Relaxed point defects in Ga3S3As (Pc)

Each is one defect in a periodic cell, named by the atoms that it adds and removes. Nearby atoms may have rearranged, and its site needn't be the most stable one. Unless it was free, the lattice is the bulk crystal's, which may come from another functional.

One interstitial As atom (As9Ga24S24, charge +3), loosely relaxed in r2SCAN+rVV10:
57
Lattice="4.4818 -7.6101 6.1963 4.4818 7.6101 6.1963 -4.2009 0 12.3692" pbc="T T T"
Ga 2.018 -0.936 3.118
Ga 2.184 2.766 3.059
S 2.279 -0.88 5.424
S -1.09 0.85 5.407
As 2.273 2.802 5.46
Ga 1.167 -2.754 6.106
Ga 0.964 0.88 6.197
S 4.384 -1.003 8.359
S 4.509 6.686 8.364
S 4.479 -4.875 8.516
As 1.198 -2.85 8.514
S 1.211 0.876 8.532
S 4.496 2.802 8.549
As 1.252 4.79 8.543
Ga 0.101 2.776 9.196
Ga 3.587 4.863 9.226
Ga 3.534 -2.836 9.269
Ga 6.351 -0.953 9.288
Ga 6.681 2.815 9.257
Ga 0.067 -0.906 9.397
S 3.441 0.927 11.481
As 0.224 -4.814 11.62
S 3.433 -2.807 11.583
S 6.643 -0.897 11.6
As 0.276 2.874 11.601
S 3.476 4.883 11.573
S 0.285 -0.929 11.686
As 6.753 2.797 11.656
Ga 2.622 2.832 12.227
Ga 2.564 -4.841 12.32
Ga 5.596 -2.824 12.349
Ga -0.873 -2.812 12.352
Ga 5.416 0.908 12.444
Ga -0.748 0.92 12.536
S 2.443 2.663 14.574
S 2.41 -4.819 14.651
As -0.832 -2.821 14.742
S 2.371 -0.9 14.68
S 5.718 0.851 14.733
S -0.863 0.875 14.797
S 2.289 6.676 14.929
Ga 1.456 4.517 15.349
Ga 1.517 -2.798 15.413
Ga 4.598 2.726 15.417
Ga 4.415 -0.927 15.501
As 0.705 7.137 16.609
S 1.68 -6.345 17.636
S 1.427 4.779 17.691
S 1.36 -2.757 17.762
S 4.659 -0.888 17.83
S 1.331 0.966 17.763
Ga 3.537 -2.768 18.498
Ga 3.394 0.907 18.544
Ga 0.335 -4.638 18.605
Ga 0.358 2.747 18.625
As 3.593 -2.832 20.908
S 3.515 0.835 20.943

One interstitial As atom (As9Ga24S24, charge -1), relaxed in r2SCAN+rVV10:
57
Lattice="4.4818 -7.6101 6.1963 4.4818 7.6101 6.1963 -4.2009 0 12.3692" pbc="T T T"
S 0.044 -0.875 2.522
Ga 2.162 2.76 3.188
Ga 2.114 -0.916 3.315
As 2.324 -4.775 5.536
S 2.241 -0.88 5.62
As 2.275 2.814 5.595
Ga 1.153 -2.804 6.329
Ga 0.917 0.909 6.332
S 4.497 -0.949 8.407
S 4.533 2.809 8.552
As 1.31 4.871 8.605
S 4.474 -4.826 8.668
As 1.152 -2.644 8.705
S 0.969 0.853 8.659
Ga 3.507 -2.776 9.213
Ga 6.476 -0.939 9.344
Ga 6.711 2.785 9.327
Ga 0.159 2.882 9.301
Ga 3.636 4.802 9.327
Ga -0.899 -0.268 9.604
S 3.395 -6.655 11.602
As 0.215 -4.792 11.64
S 3.48 -2.686 11.564
S 0.126 -0.874 11.622
S 3.433 0.885 11.591
S 3.489 4.73 11.62
S 6.712 -0.882 11.661
As 0.197 2.792 11.721
Ga 2.578 -4.692 12.216
As -3.286 0.422 12.187
Ga -0.911 -2.781 12.349
Ga 5.611 -2.761 12.393
Ga 5.464 0.938 12.447
Ga 2.536 2.745 12.403
Ga -1.021 0.88 12.738
S 2.54 6.128 14.284
S 2.585 -4.502 14.489
S 2.421 2.597 14.731
As -0.843 -2.811 14.774
S 2.345 -0.822 14.815
S 5.708 0.888 14.769
As -0.883 4.742 14.811
S -0.766 0.898 15.063
Ga 4.639 2.85 15.403
Ga 1.472 4.596 15.446
Ga 1.488 -2.745 15.484
Ga 4.421 -0.876 15.568
S 1.905 -6.463 16.367
S 1.375 -2.947 17.812
S 1.342 0.922 17.799
S 1.382 4.752 17.775
S 4.619 -0.902 17.896
Ga 3.532 -2.816 18.597
Ga 3.385 0.929 18.639
Ga 0.435 2.766 18.597
Ga 0.444 -4.934 18.717
S 3.531 0.867 20.95

One interstitial As atom (As9Ga24S24, charge -3), loosely relaxed in r2SCAN+rVV10:
57
Lattice="4.4818 -7.6101 6.1963 4.4818 7.6101 6.1963 -4.2009 0 12.3692" pbc="T T T"
S 0.032 -0.895 2.43
Ga 2.252 2.719 3.131
Ga 2.081 -1.005 3.227
As 2.46 2.726 5.521
S 2.297 -0.916 5.559
S -0.994 0.953 5.599
Ga 1.224 -2.856 6.246
Ga 1.083 0.917 6.338
S 4.555 -4.838 8.622
S 4.575 -0.931 8.619
S 1.245 0.873 8.645
S 4.449 2.824 8.637
As 1.282 -2.738 8.656
Ga -0.161 -0.869 9.22
Ga 3.645 -2.807 9.331
Ga 0.268 2.849 9.353
Ga 6.606 2.751 9.445
Ga 3.562 4.851 9.376
Ga 6.613 -0.952 9.49
S -0.001 -0.786 11.488
S 3.519 1.178 11.469
S 3.687 -2.886 11.642
S 3.511 4.893 11.729
As 0.304 -4.695 11.815
S 6.847 -0.903 11.777
As 6.72 2.672 11.836
As 0.241 2.845 11.78
Ga 5.878 -2.882 12.451
Ga -1.113 0.971 12.465
Ga 2.573 2.875 12.48
Ga 2.612 -4.749 12.556
Ga -0.759 -2.697 12.566
Ga 5.327 0.655 12.799
S 1.653 -1.443 13.795
Ga 3.879 -0.906 14.012
S 2.264 6.587 14.626
As 5.747 -2.723 14.837
S -0.863 0.821 14.785
S 2.535 2.763 14.823
S 2.536 -4.766 14.894
As -0.791 4.725 14.9
As -0.825 -2.932 14.977
S 6.045 1.144 14.954
Ga 4.759 2.801 15.587
Ga 1.534 4.728 15.61
Ga 1.682 -2.663 15.661
S 3.216 -0.813 16.233
As 4.849 -0.86 17.784
S 1.316 -6.672 17.877
S 1.485 4.838 17.93
S 1.39 -2.838 17.999
S 1.46 1.011 18.027
Ga 0.381 -4.813 18.638
Ga 3.625 -2.719 18.688
Ga 0.556 2.868 18.719
Ga 3.56 0.925 18.814
S 3.612 0.899 21.153

One interstitial As atom (As9Ga24S24, charge +2, atomic moments summing to 0.6 μB), relaxed in r2SCAN+rVV10:
57
Lattice="4.4818 -7.6101 6.1963 4.4818 7.6101 6.1963 -4.2009 0 12.3692" pbc="T T T"
Ga 2.163 2.771 3.048
Ga 2.025 -0.939 3.096
S 2.268 -0.88 5.408
S -1.125 0.819 5.42
As 2.25 2.775 5.451
Ga 1.178 -2.769 6.089
Ga 0.934 0.869 6.183
S 4.517 6.685 8.333
S 4.42 -0.967 8.413
S 4.461 -4.838 8.495
As 1.202 -2.828 8.505
S 1.178 0.86 8.523
S 4.477 2.754 8.537
As 1.261 4.795 8.525
Ga 0.114 2.785 9.19
Ga 3.607 4.833 9.166
Ga 3.538 -2.799 9.269
Ga 6.436 -0.917 9.287
Ga 0.008 -0.916 9.396
S 3.447 0.936 11.512
S 3.505 4.893 11.523
S 3.419 -2.832 11.578
S 6.64 -0.911 11.613
As 6.771 2.794 11.626
As 0.327 2.894 11.594
S 0.189 -0.925 11.693
Ga 2.653 2.864 12.227
Ga 2.535 -4.858 12.309
Ga 5.589 -2.827 12.334
Ga -0.922 -2.849 12.35
Ga 5.44 0.905 12.442
Ga -0.777 0.985 12.529
S 2.423 -4.793 14.638
S 2.399 -0.909 14.623
S 2.453 2.72 14.566
As -0.838 -2.832 14.739
S 5.721 0.863 14.735
S -0.872 0.885 14.79
S 2.218 6.703 15.07
Ga 1.515 -2.773 15.409
Ga 4.602 2.746 15.411
Ga 1.409 4.53 15.42
Ga 4.423 -0.922 15.498
As 0.923 7.144 16.997
S 1.769 -6.075 17.569
S 1.287 0.772 17.746
S 1.371 -2.654 17.759
S 4.674 -0.882 17.819
As 4.682 2.781 17.807
S 1.393 4.508 17.752
Ga 3.557 -2.762 18.488
Ga 3.341 0.883 18.535
Ga 0.346 -4.546 18.589
Ga 0.348 2.569 18.594
As 3.584 -2.839 20.9
S 3.522 0.866 20.872
Ga 2.47 2.779 21.583

One interstitial As atom (As9Ga24S24, charge -2, atomic moments summing to 0.6 μB), loosely relaxed in r2SCAN+rVV10:
57
Lattice="4.4818 -7.6101 6.1963 4.4818 7.6101 6.1963 -4.2009 0 12.3692" pbc="T T T"
S -0.001 -0.895 2.459
Ga 2.071 -0.991 3.208
Ga 2.217 2.69 3.154
As 2.389 -4.719 5.517
S 2.276 -0.881 5.546
As 2.415 2.764 5.541
S -1.016 0.952 5.556
Ga 1.196 -2.781 6.259
Ga 1.046 0.939 6.333
S 4.514 -4.868 8.608
S 4.546 -0.936 8.591
S 1.217 0.851 8.642
As 1.278 -2.788 8.658
S 4.46 2.816 8.685
Ga -0.164 -0.906 9.241
Ga 3.648 -2.82 9.323
Ga 0.23 2.83 9.329
Ga 6.667 2.818 9.325
Ga 6.59 -0.937 9.441
Ga 3.552 4.844 9.39
S 0.027 -0.847 11.515
S 3.635 -2.851 11.62
S 6.811 -0.877 11.742
S -3.152 0.889 11.702
S 3.527 0.938 11.703
S 3.493 4.801 11.743
As 0.289 -4.748 11.78
As 0.266 2.81 11.759
Ga 5.794 -2.837 12.444
Ga 2.608 -4.747 12.521
Ga -0.835 -2.745 12.479
Ga -1.087 0.932 12.463
Ga 5.618 1.004 12.486
Ga 2.582 2.782 12.507
S 1.846 -1.313 13.836
Ga 4.053 -0.808 14.297
S 2.253 6.589 14.669
As 5.741 -2.742 14.83
S -0.866 0.824 14.791
S 5.787 0.955 14.76
S 2.507 -4.762 14.857
As -0.764 -2.855 14.89
S 2.478 2.758 14.851
As -0.84 4.702 14.911
Ga 1.706 -2.639 15.624
Ga 4.698 2.766 15.552
Ga 1.481 4.732 15.622
S 3.246 -0.789 16.394
As 4.889 -0.87 17.912
S 1.425 4.842 17.946
S 1.435 -2.856 17.98
S 1.431 0.999 18.088
Ga 0.497 -4.821 18.646
Ga 3.661 -2.763 18.712
Ga 0.509 2.852 18.744
Ga 3.544 0.906 18.862
S 3.635 0.917 21.187

One interstitial Ga atom (As8Ga25S24, charge +3), relaxed in r2SCAN+rVV10:
57
Lattice="4.4818 -7.6101 6.1963 4.4818 7.6101 6.1963 -4.2009 0 12.3692" pbc="T T T"
S -0.002 -0.826 2.355
Ga 2.076 -0.912 3.108
As 2.32 -4.789 5.449
S 2.322 -0.887 5.445
S -1.025 0.925 5.394
As 2.32 2.83 5.427
Ga 1.261 -2.769 6.168
Ga 1.142 0.902 6.256
S 4.499 -4.829 8.516
S 4.452 -0.904 8.5
S 4.517 2.817 8.519
As 1.284 4.777 8.524
As 1.272 -2.847 8.556
S 1.242 0.888 8.554
Ga 3.625 4.858 9.132
Ga 0.132 2.79 9.238
Ga 3.626 -2.801 9.261
Ga 0.07 -0.925 9.345
Ga 6.483 -0.885 9.347
S 3.449 0.953 11.539
As 0.202 -4.792 11.636
S 3.467 -2.824 11.603
S 0.154 -0.873 11.632
As 0.197 2.791 11.637
S 3.469 4.806 11.615
S 6.749 -0.879 11.654
Ga -0.933 -2.773 12.326
Ga 5.651 -2.775 12.318
Ga 2.478 -4.726 12.435
Ga -1.147 0.907 12.418
Ga 5.482 0.924 12.405
Ga 2.473 2.699 12.429
Ga 2.401 6.718 12.478
S 2.422 -4.827 14.731
As -0.819 -2.812 14.725
S -0.856 0.885 14.723
S 5.732 0.888 14.728
S 2.405 2.768 14.735
S 2.379 -0.882 14.754
S 2.352 6.704 14.761
Ga 4.471 -0.92 15.388
Ga -1.999 2.754 15.392
Ga 4.602 2.754 15.428
Ga 1.505 -2.785 15.479
Ga 1.401 4.695 15.504
S 1.305 -6.697 17.77
S 1.373 -2.777 17.808
S 4.669 -0.886 17.84
S 1.346 0.907 17.788
S 1.355 4.835 17.805
Ga 0.449 -4.809 18.545
Ga 3.525 -2.86 18.561
Ga 0.452 2.786 18.551
Ga 3.342 0.999 18.693
As 3.598 -2.805 20.946
S 3.609 0.886 20.969
Ga 2.507 2.809 21.616

One interstitial Ga atom (As8Ga25S24, charge +1), relaxed in r2SCAN+rVV10:
57
Lattice="4.4818 -7.6101 6.1963 4.4818 7.6101 6.1963 -4.2009 0 12.3692" pbc="T T T"
Ga 2.146 2.824 3.096
Ga 2.006 -0.921 3.165
As 2.302 -4.753 5.456
S 2.285 -0.852 5.463
As 2.307 2.833 5.488
Ga 1.178 -2.741 6.144
Ga 0.988 0.932 6.231
S 4.498 6.649 8.429
S 4.459 -4.785 8.548
As 1.261 -2.791 8.547
S 4.462 -0.871 8.523
S 4.56 2.729 8.494
S 1.212 0.872 8.551
As 1.351 4.745 8.555
Ga -0.109 -0.914 9.242
Ga 0.115 2.777 9.231
Ga 3.678 4.752 9.201
Ga 3.587 -2.75 9.284
Ga 6.512 -0.895 9.332
S 3.497 4.917 11.538
S 3.439 -6.676 11.568
S 3.46 -2.779 11.622
S 0.035 -0.879 11.583
S 3.455 1.013 11.628
As 0.195 2.837 11.64
As 0.222 -4.788 11.658
S 6.748 -0.866 11.66
Ga -0.96 -2.808 12.338
Ga 2.566 2.98 12.309
Ga 2.56 -4.811 12.369
Ga 5.644 -2.756 12.353
Ga 5.53 0.941 12.441
Ga -1.22 0.955 12.378
Ga 1.592 0.487 13.512
S 2.412 -4.939 14.707
As -0.826 -2.801 14.749
S 2.674 -1.296 14.73
S -1.023 0.91 14.722
S 2.471 2.915 14.668
S 2.317 6.729 14.656
S 5.725 0.906 14.763
Ga 1.466 -2.999 15.545
Ga 4.634 2.815 15.456
Ga 1.455 4.878 15.493
Ga 4.685 -0.958 15.655
S 1.239 -6.627 17.735
S 1.36 0.919 17.694
S 1.34 -2.769 17.834
S 1.343 4.812 17.816
S 4.695 -0.871 17.938
Ga 3.536 -2.77 18.543
Ga 0.453 2.766 18.52
Ga 0.404 -4.77 18.603
Ga 3.37 0.93 18.611
S 3.612 0.88 20.924
As 3.613 -2.812 20.952
Ga 2.527 2.777 21.612

One interstitial Ga atom (As8Ga25S24, charge +2, atomic moments summing to 0.7 μB), relaxed in r2SCAN+rVV10:
57
Lattice="4.4818 -7.6101 6.1963 4.4818 7.6101 6.1963 -4.2009 0 12.3692" pbc="T T T"
S -0.009 -0.854 2.365
Ga 2.069 -0.911 3.119
As 2.312 2.86 5.439
As 2.346 -4.828 5.451
S 2.322 -0.876 5.453
Ga 1.313 -2.799 6.161
Ga 1.142 0.929 6.27
S 4.517 -4.828 8.521
S 4.474 -0.916 8.483
S 4.512 2.794 8.497
As 1.271 4.798 8.547
As 1.288 -2.839 8.555
S 1.26 0.893 8.571
S -2.098 -0.845 8.699
Ga 0.134 2.792 9.24
Ga 3.631 4.822 9.165
Ga 3.631 -2.802 9.261
Ga 6.502 -0.901 9.341
Ga 0.077 -0.922 9.376
S 3.516 -6.599 11.585
As 0.205 -4.796 11.647
S 3.457 -2.775 11.599
S -3.139 0.876 11.595
S 3.427 0.874 11.596
As 0.215 2.81 11.643
S 3.608 4.663 11.56
S 0.214 -0.877 11.672
S 6.755 -0.879 11.653
Ga -0.913 -2.768 12.329
Ga 5.634 -2.759 12.337
Ga 2.508 -4.713 12.424
Ga -1.101 0.906 12.422
Ga 5.476 0.914 12.412
Ga 2.518 2.701 12.403
Ga 2.359 6.696 12.456
S 2.423 -4.831 14.726
As -0.839 -2.822 14.731
S 2.327 -0.936 14.657
S -0.857 0.886 14.738
S 5.699 0.874 14.741
S 2.424 2.804 14.722
As -0.849 4.806 14.745
Ga 4.389 -0.916 15.396
Ga -1.982 2.769 15.405
Ga 4.613 2.77 15.438
Ga 1.482 -2.808 15.479
Ga 1.453 4.756 15.501
S 1.277 0.972 17.727
S 1.343 -2.82 17.807
S 4.432 -0.851 17.775
S 1.374 4.861 17.809
Ga 0.464 -4.858 18.549
Ga 3.497 -2.844 18.549
Ga 0.435 2.843 18.538
Ga 3.261 1.006 18.643
S 3.583 0.886 20.925
Ga 2.492 2.793 21.617

S in place of one Ga atom (As8Ga23S25, charge +3), loosely relaxed in r2SCAN+rVV10:
56
Lattice="4.4818 -7.6101 6.1963 4.4818 7.6101 6.1963 -4.2009 0 12.3692" pbc="T T T"
Ga 2.045 -0.978 3.084
Ga 2.183 2.714 3.187
S 2.331 -0.905 5.401
As 2.434 2.868 5.546
Ga 1.225 -2.759 6.192
Ga 1.207 0.942 6.171
S 4.469 -1.172 8.395
S 1.101 0.807 8.448
S 4.537 2.792 8.543
S 4.488 6.689 8.454
As 1.22 -2.859 8.598
As 1.293 4.772 8.597
Ga 0.142 2.757 9.193
S 4.272 -5.122 9.336
Ga -0.181 -0.977 9.27
Ga 6.467 -0.968 9.331
Ga 3.639 4.822 9.292
Ga 3.481 -2.782 9.523
S 3.686 -6.211 11.073
S 3.87 1.281 11.412
S 6.823 -0.951 11.646
S 0.068 -0.858 11.595
As 0.273 2.776 11.602
S 3.526 4.938 11.634
As 6.827 2.745 11.676
S 3.433 -2.546 11.801
Ga 2.497 -4.573 12.329
Ga -0.967 -2.797 12.283
Ga 5.669 -2.782 12.405
Ga -1.113 0.956 12.409
Ga 2.632 2.901 12.377
Ga 5.645 0.754 12.615
S 2.442 -4.888 14.611
As -0.851 -2.874 14.687
S -0.961 0.871 14.703
S 2.387 2.726 14.668
S 2.233 6.675 14.711
S 2.335 -0.889 14.795
S 5.702 0.811 14.869
Ga 1.488 -2.862 15.275
Ga 4.549 2.735 15.432
Ga 1.423 4.728 15.428
Ga 4.398 -1.001 15.578
S 1.255 -6.388 17.61
S 1.363 -2.855 17.656
S 1.344 0.923 17.77
As 4.672 2.788 17.834
S 1.349 4.819 17.759
S 4.649 -0.936 17.883
S 0.553 -4.687 18.468
Ga 3.584 -2.851 18.538
Ga 3.37 0.859 18.631
Ga 0.554 2.812 18.605
As 3.537 -2.906 20.934
S 3.573 0.802 20.943
Ga 2.522 2.721 21.587

S in place of one Ga atom (As8Ga23S25, charge +1), relaxed in r2SCAN+rVV10:
56
Lattice="4.4818 -7.6101 6.1963 4.4818 7.6101 6.1963 -4.2009 0 12.3692" pbc="T T T"
Ga 2.056 -0.954 3.139
Ga 2.136 2.763 3.088
As 2.399 -4.857 5.506
S 2.299 -0.871 5.458
As 2.346 2.803 5.497
Ga 1.256 -2.759 6.214
Ga 1.006 0.914 6.234
S 4.453 -1.073 8.446
S 1.189 0.858 8.548
S 4.627 2.777 8.546
S 4.5 6.653 8.495
As 1.248 -2.834 8.606
As 1.315 4.772 8.587
S 4.346 -5.074 8.821
Ga 0.116 2.776 9.218
Ga 6.482 -0.96 9.309
Ga -0.113 -0.923 9.288
Ga 3.655 4.764 9.288
Ga 3.583 -2.898 9.355
S 3.452 -6.636 11.548
S 3.565 1.038 11.478
As 0.213 -4.777 11.646
S 6.742 -0.926 11.639
S 0.064 -0.838 11.619
As 0.186 2.855 11.625
S 3.564 4.799 11.627
S 3.464 -2.777 11.667
Ga -0.974 -2.781 12.311
Ga 2.544 -4.791 12.391
Ga 5.655 -2.817 12.38
Ga -1.106 0.973 12.446
Ga 2.556 2.81 12.377
Ga 5.506 0.825 12.499
S 2.541 -0.844 14.47
S 2.409 -4.779 14.711
As -0.765 -2.788 14.706
S -0.922 0.886 14.738
S 2.392 2.764 14.692
S 2.3 6.699 14.713
S 5.75 0.892 14.777
Ga 1.605 -2.651 15.337
Ga 4.568 2.764 15.438
Ga 1.433 4.776 15.42
Ga 4.475 -0.915 15.526
S 1.417 -2.499 17.571
S 4.721 -0.859 17.837
S 1.355 0.923 17.775
S 1.338 4.823 17.764
S 1.103 -6.673 17.969
Ga 3.483 -2.709 18.442
Ga 3.404 0.909 18.594
Ga 0.493 2.796 18.566
S 0.469 -4.895 18.683
As 3.571 -2.86 20.871
S 3.613 0.816 20.927
Ga 2.647 2.778 21.582

S in place of one Ga atom (As8Ga23S25, charge +2, atomic moments summing to 0.6 μB), loosely relaxed in r2SCAN+rVV10:
56
Lattice="4.4818 -7.6101 6.1963 4.4818 7.6101 6.1963 -4.2009 0 12.3692" pbc="T T T"
Ga 2.055 -0.975 3.084
Ga 2.202 2.734 3.139
S 2.295 -0.896 5.404
As 2.435 2.896 5.515
Ga 1.196 -2.786 6.158
Ga 1.202 0.969 6.154
S 4.482 -1.201 8.359
S 1.104 0.826 8.436
S 4.486 6.668 8.469
As 1.215 -2.85 8.574
S 4.495 2.765 8.565
As 1.278 4.799 8.572
Ga 0.148 2.776 9.188
S 4.282 -5.126 9.306
Ga -0.146 -0.976 9.291
Ga 6.471 -0.964 9.318
Ga 6.681 2.73 9.28
Ga 3.615 4.803 9.295
Ga 3.473 -2.791 9.495
S 3.684 -6.209 11.044
S 3.443 0.933 11.55
S 0.16 -0.895 11.612
S 6.753 -0.877 11.62
As 0.268 2.804 11.595
S 3.487 4.856 11.631
As 6.774 2.79 11.681
S 3.43 -2.567 11.779
Ga 2.497 -4.582 12.316
Ga -0.938 -2.796 12.307
Ga 2.588 2.814 12.348
Ga 5.676 -2.743 12.376
Ga -1.027 0.923 12.396
Ga 5.462 0.887 12.432
S 2.448 -4.897 14.599
As -0.853 -2.887 14.709
S 5.653 0.845 14.746
S -0.938 0.871 14.703
S 2.375 2.761 14.675
As -0.902 4.736 14.733
S 2.311 -0.911 14.834
S 2.249 6.712 14.786
Ga 1.486 -2.891 15.319
Ga 4.546 2.742 15.41
Ga 4.406 -0.945 15.546
Ga 1.441 4.748 15.466
S 1.375 -6.397 17.659
S 1.472 -2.894 17.702
S 1.341 0.917 17.799
As 4.674 2.794 17.816
S 1.366 4.82 17.802
S 4.709 -0.866 17.86
Ga 3.668 -2.789 18.529
S 0.879 -4.701 18.636
Ga 3.38 0.882 18.639
Ga 0.541 2.805 18.628
S 3.557 0.824 20.947

As in place of one S atom (As9Ga24S23, charge -1), relaxed in r2SCAN+rVV10:
56
Lattice="4.4818 -7.6101 6.1963 4.4818 7.6101 6.1963 -4.2009 0 12.3692" pbc="T T T"
Ga 2.149 2.737 3.019
Ga 2.08 -0.924 3.118
As 2.35 -4.785 5.437
S 2.27 -0.869 5.444
As 2.354 2.832 5.446
S -1.05 0.929 5.474
Ga 1.196 -2.787 6.151
Ga 1.027 0.951 6.23
S 4.517 2.784 8.513
S 4.51 6.655 8.484
As 4.344 -5.089 8.631
As 1.284 -2.784 8.558
S 4.466 -0.904 8.556
S 1.217 0.887 8.557
As 1.28 4.801 8.551
Ga 0.132 2.793 9.25
Ga 3.671 -2.873 9.255
Ga -0.079 -0.918 9.288
Ga 6.526 -0.936 9.322
Ga 3.615 4.798 9.278
As 0.245 -4.785 11.636
S 3.466 -2.752 11.64
S 0.169 -0.876 11.612
S 3.431 0.946 11.594
S 3.488 4.827 11.607
S 6.754 -0.874 11.652
As 0.224 2.825 11.657
Ga -0.907 -2.777 12.321
Ga 5.655 -2.783 12.333
Ga 2.581 -4.762 12.38
Ga -1.115 0.909 12.406
Ga 5.491 0.946 12.397
Ga 2.557 2.821 12.371
S 2.432 -4.804 14.709
As -0.819 -2.837 14.729
S 2.368 -0.926 14.685
S -0.833 0.853 14.717
S 5.669 0.879 14.731
S 2.426 2.81 14.705
As -0.843 4.762 14.747
S 2.353 6.693 14.665
Ga 4.619 2.814 15.418
Ga 1.508 -2.802 15.484
Ga 4.411 -0.919 15.506
Ga 1.486 4.819 15.453
S 1.381 -6.651 17.663
S 1.373 -2.795 17.795
S 4.646 -0.877 17.828
S 1.345 0.946 17.774
S 1.388 4.825 17.794
Ga 3.542 -2.776 18.536
Ga 0.487 -4.842 18.638
Ga 3.39 0.932 18.6
Ga 0.46 2.817 18.558
S 3.597 0.874 20.918
Ga 2.494 2.773 21.616

As in place of one Ga atom (As9Ga23S24, charge +1, atomic moments summing to 0.6 μB), relaxed in r2SCAN+rVV10:
56
Lattice="4.4818 -7.6101 6.1963 4.4818 7.6101 6.1963 -4.2009 0 12.3692" pbc="T T T"
S 0.034 -0.912 2.307
Ga 2.07 -0.977 3.149
As 2.321 2.84 5.448
As 2.315 -4.796 5.453
S 2.28 -0.886 5.465
Ga 1.172 -2.786 6.141
Ga 0.967 0.888 6.194
As 1.23 -2.813 8.548
S 4.46 -0.893 8.469
S 1.209 0.881 8.513
S 4.507 2.791 8.494
As 1.287 4.777 8.544
S 4.39 -4.752 8.551
Ga 0.126 2.777 9.238
Ga 3.531 -2.707 9.315
Ga -0.089 -0.907 9.29
Ga 3.624 4.82 9.269
Ga 6.467 -0.873 9.36
S 3.421 -6.663 11.548
S 3.44 -2.764 11.64
S 0.183 -0.89 11.612
S 3.434 0.928 11.59
S 3.474 4.824 11.602
As 0.222 -4.806 11.655
S 6.751 -0.868 11.657
S -3.134 0.91 11.698
As 0.24 2.814 11.652
Ga -0.902 -2.784 12.333
Ga 5.621 -2.74 12.333
Ga 2.549 -4.808 12.384
Ga -1.051 0.903 12.428
Ga 5.469 0.93 12.437
Ga 2.574 2.81 12.367
S 2.422 -4.837 14.718
As -0.812 -2.856 14.739
S 2.381 -0.941 14.686
S 2.425 2.774 14.707
S 2.339 6.682 14.67
S -0.711 0.743 14.771
S 5.708 0.869 14.752
As -0.807 4.858 14.761
As -1.983 2.745 15.349
Ga 4.612 2.766 15.448
Ga 1.515 -2.82 15.47
Ga 4.428 -0.931 15.51
Ga 1.56 4.784 15.486
S 1.364 -2.793 17.81
S 4.651 -0.9 17.84
S 1.334 0.917 17.764
S 1.387 4.834 17.804
Ga 3.55 -2.801 18.515
Ga 0.512 2.809 18.534
Ga 0.442 -4.797 18.555
Ga 3.379 0.902 18.605
S 3.598 0.852 20.931
Ga 2.498 2.758 21.603

Ga in place of one S atom (As8Ga25S23, charge +1), relaxed in r2SCAN+rVV10:
56
Lattice="4.4818 -7.6101 6.1963 4.4818 7.6101 6.1963 -4.2009 0 12.3692" pbc="T T T"
S -0.115 -0.547 2.982
Ga 2.175 -0.877 3.299
Ga -0.734 0.573 5.111
As 2.291 2.772 5.476
S 2.661 -1.075 5.552
Ga 1.275 -2.824 6.166
Ga 1.316 0.65 6.347
S 4.556 -4.773 8.513
S 4.463 -0.89 8.514
S -2.038 -0.835 8.454
S 4.504 3.017 8.489
As 1.269 -2.832 8.567
S 1.338 0.88 8.653
Ga 0.119 2.766 9.197
Ga 3.602 -2.776 9.274
Ga -0.003 -0.9 9.337
Ga 6.507 -0.903 9.333
Ga 6.67 2.803 9.259
Ga 3.513 4.912 9.382
S 3.422 -2.907 11.584
S 3.429 0.981 11.551
As 0.215 2.831 11.616
S 0.194 -0.877 11.656
S 6.701 -0.934 11.662
S -3.148 0.836 11.668
As 6.812 2.75 11.658
S 3.514 4.88 11.696
Ga 2.462 -5.01 12.141
Ga 5.593 -2.837 12.339
Ga -0.977 -2.735 12.299
Ga -1.079 0.92 12.425
Ga 5.453 0.885 12.417
Ga 2.531 2.82 12.387
S 2.452 -4.874 14.552
S 2.316 -0.93 14.646
As -0.884 -2.807 14.701
S 5.625 0.885 14.744
S 2.359 2.84 14.7
As 5.711 -2.782 14.752
S -0.84 0.9 14.759
Ga 1.499 -2.866 15.352
Ga -1.939 2.803 15.435
Ga 4.536 2.8 15.424
Ga 1.499 4.904 15.396
Ga 4.339 -0.907 15.497
S 1.396 -2.871 17.702
S 1.336 4.913 17.739
S 4.599 -0.844 17.816
S 1.245 0.966 17.811
As 4.585 2.832 17.82
Ga 0.47 -4.856 18.528
Ga 3.543 -2.786 18.501
Ga 0.43 2.902 18.501
Ga 3.295 0.935 18.605
As 3.642 -2.781 20.911
S 3.552 0.905 20.922

Ga in place of one S atom (As8Ga25S23, charge +3), relaxed in r2SCAN+rVV10:
56
Lattice="4.4818 -7.6101 6.1963 4.4818 7.6101 6.1963 -4.2009 0 12.3692" pbc="T T T"
S -0.089 -0.698 2.652
Ga 2.148 -0.87 3.189
As 2.308 -4.801 5.476
S 2.373 -0.996 5.509
As 2.329 2.887 5.466
Ga 1.139 -2.839 6.217
Ga 1.724 0.871 6.539
S 4.491 -0.921 8.426
S 4.491 2.929 8.519
S 4.496 -4.795 8.57
As 1.239 -2.838 8.6
S 1.241 0.851 8.701
Ga 0.082 2.785 9.232
Ga 3.56 -2.701 9.304
Ga 6.504 -0.91 9.346
Ga 6.662 2.781 9.271
Ga -0.109 -0.974 9.366
Ga 3.51 4.833 9.396
Ga 3.33 -6.483 10.062
S 3.435 -2.804 11.608
As 0.2 2.796 11.64
S 0.198 -0.89 11.664
S 6.757 -0.914 11.67
S -3.186 0.788 11.689
S 3.453 0.865 11.699
S 3.44 4.824 11.697
Ga 2.535 -4.886 12.126
Ga -0.923 -2.764 12.333
Ga 5.593 -2.745 12.393
Ga -1.103 0.893 12.406
Ga 5.529 0.9 12.406
Ga 2.529 2.757 12.392
S 2.463 -4.919 14.509
As -0.874 -2.829 14.732
S 2.356 -0.94 14.692
S 2.356 2.774 14.717
S 2.365 6.715 14.679
As 5.713 -2.802 14.786
S -0.834 0.892 14.753
S 5.692 0.885 14.84
Ga 1.506 -2.874 15.369
Ga -1.941 2.765 15.427
Ga 1.479 4.825 15.432
Ga 4.502 2.809 15.475
Ga 4.353 -0.966 15.604
S 1.383 -2.891 17.724
S 1.269 0.946 17.826
S 1.38 4.861 17.778
S 4.63 -0.885 17.893
As 4.63 2.78 17.858
Ga 0.446 -4.89 18.467
Ga 3.537 -2.818 18.537
Ga 0.504 2.882 18.55
Ga 3.315 0.884 18.657
As 3.617 -2.815 20.944
S 3.566 0.891 20.967
